Relaxed structures: Pmc21 ScAlN2(100) [wurtzite (11-20)] on Pnma Mg2SiO4(100)

1 cell of ScAlN2(100) on 1 of Mg2SiO4(100), with [001] along [001]; the film is strained by +0.4% and −3.9% in the plane and +1.8% along its normal. The learned potential PET-MAD placed the film on the substrate, for up to three pairs of terminations. DFT then relaxed up to 6 Å on each side of the interface, with the rest of the substrate held and the rest of the film rigid, and the same atoms of each slab alone.

The interface (12 Al, 16 Mg, 24 N, 32 O, 12 Sc and 8 Si atoms), relaxed in r2SCAN+rVV10:
104
Lattice="4.7394 0 0 0 5.9408 0 0 0 53.76" pbc="T T F"
Mg 2.177 4.458 7.051
O 1.323 0.153 7.265
O 1.326 2.82 7.267
Si 1.975 1.486 7.94
O 3.564 1.486 8.098
O 3.467 4.456 8.443
Mg 4.703 0.046 8.928
Mg 4.704 2.926 8.928
O 1.268 1.485 9.459
O 1.115 4.456 9.843
Si 2.723 4.456 9.948
O 3.43 3.16 10.633
O 3.431 5.751 10.636
Mg 2.389 1.485 11.178
Mg 0.049 4.456 11.748
O 1.063 0.187 12.354
O 1.063 2.784 12.354
Si 0.347 1.485 13.057
O 3.471 1.485 13.082
O 3.686 4.456 13.459
Mg 2.37 0 14.008
Mg 2.37 2.97 14.008
O 1.053 1.485 14.558
O 1.268 4.456 14.935
Si 4.392 4.456 14.96
O 3.677 3.157 15.663
O 3.677 5.754 15.663
Mg 4.699 1.485 16.27
Mg 2.329 4.456 16.804
O 1.307 0.187 17.412
O 1.307 2.784 17.412
Si 2.022 1.485 18.115
O 3.638 1.485 18.14
O 3.423 4.456 18.517
Mg 0 0 19.066
Mg 0 2.97 19.066
O 1.316 1.485 19.616
O 1.101 4.456 19.993
Si 2.717 4.456 20.018
O 3.432 3.157 20.72
O 3.432 5.754 20.72
Mg 2.416 1.485 21.32
Mg 0.034 4.447 21.895
O 1.062 0.188 22.45
O 1.07 2.774 22.431
Si 0.366 1.485 23.155
O 3.494 1.498 23.206
O 3.699 4.36 23.675
Mg 2.306 3.038 24.076
Mg 2.411 5.938 24.12
O 1.123 1.515 24.64
O 1.287 4.548 24.93
Si 4.441 4.499 25.16
O 3.681 5.857 25.717
O 4.151 3.234 26.148
Mg 0.095 1.387 26.311
Sc 2.563 0.279 28.046
N 0.397 0.416 28.078
Sc 0.061 4.195 28.151
N 2.76 4.349 28.515
N 2.884 1.374 29.738
Al 0.039 1.253 29.785
N 0.502 3.056 29.772
Al 2.388 3.165 29.892
Sc 2.516 0.198 31.415
N 0.329 0.262 31.437
Sc 0.124 4.067 31.522
N 2.697 4.007 31.582
Al 0.006 1.124 33.17
N 2.855 1.219 33.17
N 0.485 2.925 33.169
Al 2.375 3.02 33.17
Sc 2.497 0.141 34.861
N 0.317 0.194 34.862
N 2.685 3.948 34.862
Sc 0.125 4.002 34.861
Al 0.006 1.124 36.553
N 2.855 1.219 36.553
N 0.485 2.925 36.552
Al 2.375 3.02 36.553
Sc 2.497 0.141 38.245
N 0.317 0.194 38.245
N 2.685 3.948 38.245
Sc 0.125 4.002 38.244
Al 0.006 1.124 39.936
N 2.855 1.219 39.937
N 0.485 2.925 39.935
Al 2.375 3.02 39.936
Sc 2.497 0.141 41.628
N 0.317 0.194 41.628
N 2.685 3.948 41.628
Sc 0.125 4.002 41.627
Al 0.009 1.131 43.284
N 2.856 1.216 43.331
N 0.486 2.928 43.331
Al 2.378 3.012 43.285
Sc 2.5 0.114 45.041
N 0.34 0.212 44.962
N 2.709 3.934 44.962
Sc 0.13 4.031 45.04
Al 4.676 1.323 46.409
Al 2.306 2.824 46.409
N 2.913 1.169 46.712
N 0.544 2.978 46.714

The slab of Pnma Mg2SiO4(100) alone (16 Mg, 32 O and 8 Si atoms), relaxed in r2SCAN+rVV10:
56
Lattice="4.7394 0 0 0 5.9408 0 0 0 32" pbc="T T F"
Mg 2.177 4.458 6.515
O 1.323 0.153 6.729
O 1.326 2.82 6.731
Si 1.975 1.486 7.404
O 3.564 1.486 7.562
O 3.467 4.456 7.907
Mg 4.703 0.046 8.392
Mg 4.704 2.926 8.392
O 1.268 1.485 8.923
O 1.115 4.456 9.307
Si 2.723 4.456 9.412
O 3.43 3.16 10.097
O 3.431 5.751 10.1
Mg 2.389 1.485 10.642
Mg 0.049 4.456 11.212
O 1.063 0.187 11.818
O 1.063 2.784 11.818
Si 0.347 1.485 12.521
O 3.471 1.485 12.546
O 3.686 4.456 12.923
Mg 2.37 0 13.472
Mg 2.37 2.97 13.472
O 1.053 1.485 14.021
O 1.268 4.456 14.399
Si 4.392 4.456 14.424
O 3.677 3.157 15.127
O 3.677 5.754 15.127
Mg 4.699 1.485 15.734
Mg 2.329 4.456 16.268
O 1.307 0.187 16.876
O 1.307 2.784 16.876
Si 2.022 1.485 17.579
O 3.638 1.485 17.604
O 3.423 4.456 17.981
Mg 0 0 18.53
Mg 0 2.97 18.53
O 1.316 1.485 19.079
O 1.101 4.456 19.457
Si 2.717 4.456 19.482
O 3.432 3.157 20.184
O 3.432 5.754 20.184
Mg 2.419 1.485 20.786
Mg 0.019 4.455 21.358
O 1.065 0.187 21.91
O 1.065 2.783 21.91
Si 0.36 1.485 22.594
O 3.491 1.485 22.704
O 3.638 4.455 23.088
Mg 2.335 3.019 23.616
Mg 2.335 5.892 23.616
O 1.106 1.485 24.101
O 1.195 4.455 24.453
Si 4.344 4.456 24.608
O 3.69 3.125 25.286
O 3.69 5.787 25.285
Mg 4.536 1.485 25.466

The strained slab of Pmc21 ScAlN2(100) [wurtzite (11-20)] alone (12 Al, 24 N and 12 Sc atoms), relaxed in r2SCAN+rVV10:
48
Lattice="4.7394 0 0 0 5.9408 0 0 0 32" pbc="T T F"
Sc 2.516 0.121 6.704
Sc 0.146 4.016 6.703
N 0.368 0.091 6.821
N 2.738 4.045 6.82
Al 0.027 1.098 8.402
N 2.865 1.221 8.364
N 0.496 2.917 8.364
Al 2.397 3.04 8.402
Sc 2.499 0.138 10.077
N 0.325 0.198 10.102
N 2.694 3.941 10.102
Sc 0.129 4.001 10.075
Al 0.006 1.122 11.772
N 2.855 1.218 11.773
N 0.485 2.923 11.772
Al 2.375 3.018 11.773
Sc 2.497 0.14 13.464
N 0.317 0.193 13.464
N 2.685 3.947 13.464
Sc 0.125 4.001 13.464
Al 0.006 1.122 15.155
N 2.855 1.218 15.156
N 0.485 2.923 15.155
Al 2.375 3.018 15.156
Sc 2.497 0.14 16.847
N 0.317 0.193 16.847
N 2.685 3.947 16.847
Sc 0.125 4.001 16.847
Al 0.006 1.122 18.538
N 2.855 1.218 18.539
N 0.485 2.923 18.538
Al 2.375 3.018 18.539
Sc 2.497 0.14 20.23
N 0.317 0.193 20.23
N 2.685 3.947 20.23
Sc 0.125 4.001 20.23
Al 0.009 1.13 21.887
N 2.856 1.214 21.933
N 0.486 2.926 21.934
Al 2.378 3.011 21.887
Sc 2.5 0.113 23.643
N 0.34 0.211 23.564
N 2.709 3.932 23.565
Sc 0.13 4.029 23.642
Al 4.676 1.321 25.012
Al 2.306 2.823 25.011
N 2.913 1.167 25.315
N 0.544 2.977 25.316

The interface (12 Al, 16 Mg, 24 N, 32 O, 12 Sc and 8 Si atoms), relaxed in r2SCAN+rVV10:
104
Lattice="4.7394 0 0 0 5.9408 0 0 0 53.76" pbc="T T F"
Mg 2.177 4.458 7.02
O 1.323 0.153 7.234
O 1.326 2.82 7.236
Si 1.975 1.486 7.908
O 3.564 1.486 8.066
O 3.467 4.456 8.412
Mg 4.703 0.046 8.896
Mg 4.704 2.926 8.896
O 1.268 1.485 9.428
O 1.115 4.456 9.812
Si 2.723 4.456 9.917
O 3.43 3.16 10.601
O 3.431 5.751 10.604
Mg 2.389 1.485 11.147
Mg 0.049 4.456 11.716
O 1.063 0.187 12.323
O 1.063 2.784 12.323
Si 0.347 1.485 13.026
O 3.471 1.485 13.051
O 3.686 4.456 13.428
Mg 2.37 0 13.977
Mg 2.37 2.97 13.977
O 1.053 1.485 14.526
O 1.268 4.456 14.903
Si 4.392 4.456 14.928
O 3.677 3.157 15.631
O 3.677 5.754 15.631
Mg 4.699 1.485 16.239
Mg 2.329 4.456 16.773
O 1.307 0.187 17.381
O 1.307 2.784 17.381
Si 2.022 1.485 18.084
O 3.638 1.485 18.108
O 3.423 4.456 18.486
Mg 0 0 19.035
Mg 0 2.97 19.035
O 1.316 1.485 19.584
O 1.101 4.456 19.961
Si 2.717 4.456 19.986
O 3.432 3.157 20.689
O 3.432 5.754 20.689
Mg 2.413 1.488 21.284
Mg 0.026 4.463 21.873
O 1.061 0.202 22.366
O 1.059 2.786 22.43
Si 0.355 1.48 23.106
O 3.482 1.466 23.165
O 3.723 4.582 23.682
Mg 2.283 5.845 24
Mg 2.41 2.96 24.124
O 1.098 1.407 24.596
O 1.302 4.376 24.901
Si 4.466 4.356 25.166
O 3.747 2.99 25.628
Mg 4.686 1.457 26.165
O 4.077 5.527 26.245
Al 3.846 5.696 28.117
N 4.477 1.534 28.17
N 2.026 5.721 28.151
Al 1.48 1.383 28.612
Sc 4.015 2.618 29.832
Sc 1.657 4.64 29.787
N 4.221 4.722 29.795
N 1.883 2.53 29.967
N 4.387 1.494 31.527
Al 3.903 5.639 31.505
N 2.01 5.729 31.507
Al 1.531 1.579 31.597
N 1.842 2.529 33.217
Sc 4.022 2.582 33.216
Sc 1.655 4.662 33.217
N 4.214 4.715 33.217
N 4.382 1.505 34.907
Al 1.533 1.6 34.908
Al 3.903 5.644 34.908
N 2.013 5.74 34.909
N 1.842 2.529 36.6
Sc 4.022 2.582 36.599
Sc 1.655 4.662 36.6
N 4.214 4.715 36.6
N 4.382 1.505 38.29
Al 1.533 1.6 38.292
Al 3.903 5.644 38.291
N 2.013 5.74 38.292
N 1.842 2.529 39.983
Sc 4.022 2.582 39.982
Sc 1.655 4.662 39.983
N 4.214 4.715 39.983
N 4.382 1.505 41.673
Al 1.533 1.6 41.675
Al 3.903 5.644 41.674
N 2.013 5.74 41.675
N 1.844 2.525 43.343
N 4.214 4.722 43.344
Sc 4.032 2.583 43.364
Sc 1.664 4.662 43.366
N 4.388 1.507 45.088
Al 1.563 1.63 45.057
Al 3.934 5.618 45.057
N 2.019 5.741 45.089
N 1.881 2.622 46.644
N 4.251 4.628 46.645
Sc 4.071 2.607 46.76
Sc 1.703 4.643 46.762

The strained slab of Pmc21 ScAlN2(100) [wurtzite (11-20)] alone (12 Al, 24 N and 12 Sc atoms), relaxed in r2SCAN+rVV10:
48
Lattice="4.7394 0 0 0 5.9408 0 0 0 32" pbc="T T F"
N 4.426 1.563 6.688
N 2.057 5.701 6.689
Al 1.454 1.424 6.967
Al 3.824 5.841 6.967
N 1.853 2.522 8.435
Sc 4.01 2.623 8.356
Sc 1.641 4.642 8.356
N 4.223 4.742 8.435
N 4.367 1.519 10.071
Al 1.518 1.6 10.107
N 1.998 5.746 10.072
Al 3.888 5.665 10.107
N 1.828 2.539 11.769
Sc 4.007 2.593 11.769
Sc 1.64 4.673 11.769
N 4.199 4.726 11.769
N 4.367 1.516 13.46
Al 1.518 1.611 13.461
Al 3.888 5.655 13.46
N 1.998 5.751 13.461
N 1.828 2.539 15.152
Sc 4.007 2.593 15.152
Sc 1.64 4.673 15.152
N 4.199 4.726 15.152
N 4.367 1.516 16.843
Al 1.518 1.611 16.844
Al 3.888 5.655 16.843
N 1.998 5.751 16.844
N 1.828 2.539 18.535
Sc 4.007 2.593 18.535
Sc 1.64 4.673 18.535
N 4.199 4.726 18.535
N 4.367 1.516 20.226
Al 1.518 1.611 20.227
Al 3.888 5.655 20.227
N 1.998 5.751 20.227
N 1.829 2.536 21.895
Sc 4.017 2.594 21.916
Sc 1.649 4.673 21.918
N 4.199 4.733 21.897
N 4.374 1.518 23.641
Al 1.548 1.641 23.609
Al 3.919 5.629 23.609
N 2.004 5.752 23.642
N 1.866 2.633 25.196
N 4.236 4.639 25.198
Sc 4.056 2.618 25.313
Sc 1.688 4.654 25.315
